Relaxed structures from a DFT study of these cases:
- bulk tetragonal (P4mm) BaTiO3; stress-free
- bulk fcc Al; stress-free
- a shorted capacitor of tetragonal (P4mm) BaTiO3 (001) between Al(001) electrodes; 17 cation planes thick, ending in BaO, fcc Al strained to fit the film, abrupt single-domain model

They can include metastable forms, forms that only their symmetry keeps from distorting, and reference structures, such as a clean host or a free molecule. Many lattices were held, and may come from another functional. Learned potentials proposed many of the starting structures, and made any amorphous part.

A periodic stack of film and electrode (10 Al, 9 Ba, 25 O and 8 Ti atoms), relaxed in r2SCAN+rVV10 with its third lattice vector free:
52
Lattice="3.9652 0 0 0 3.9652 0 0 0 46.6072" pbc="T T T"
Ba 0 0 0.064
O 1.983 0 1.91
O 0 1.983 1.91
Ti 1.983 1.983 2.102
O 1.983 1.983 3.909
Ba 0 0 4.072
O 1.983 0 6.005
O 0 1.983 6.005
Ti 1.983 1.983 6.167
O 1.983 1.983 8
Ba 0 0 8.122
O 1.983 0 10.076
O 0 1.983 10.076
Ti 1.983 1.983 10.206
O 1.983 1.983 12.067
Ba 0 0 12.158
O 1.983 0 14.126
O 0 1.983 14.126
Ti 1.983 1.983 14.211
O 1.983 1.983 16.127
Ba 0 0 16.168
O 1.983 0 18.156
O 0 1.983 18.156
Ti 1.983 1.983 18.165
Ba 0 0 20.154
O 1.983 1.983 20.181
Ti 1.983 1.983 22.108
O 1.983 0 22.189
O 0 1.983 22.189
Ba 0 0 24.155
O 1.983 1.983 24.249
Ti 1.983 1.983 26.101
O 1.983 0 26.253
O 0 1.983 26.253
Ba 0 0 28.19
O 1.983 1.983 28.353
Ti 1.983 1.983 30.161
O 1.983 0 30.359
O 0 1.983 30.359
Ba 0 0 32.208
O 1.983 1.983 32.743
Al 1.983 1.983 34.523
Al 0 0 35.532
Al 1.983 0 37.402
Al 0 1.983 37.402
Al 0 0 39.448
Al 1.983 1.983 39.447
Al 1.983 0 41.491
Al 0 1.983 41.491
Al 0 0 43.359
Al 1.983 1.983 44.37
O 1.983 1.983 46.153
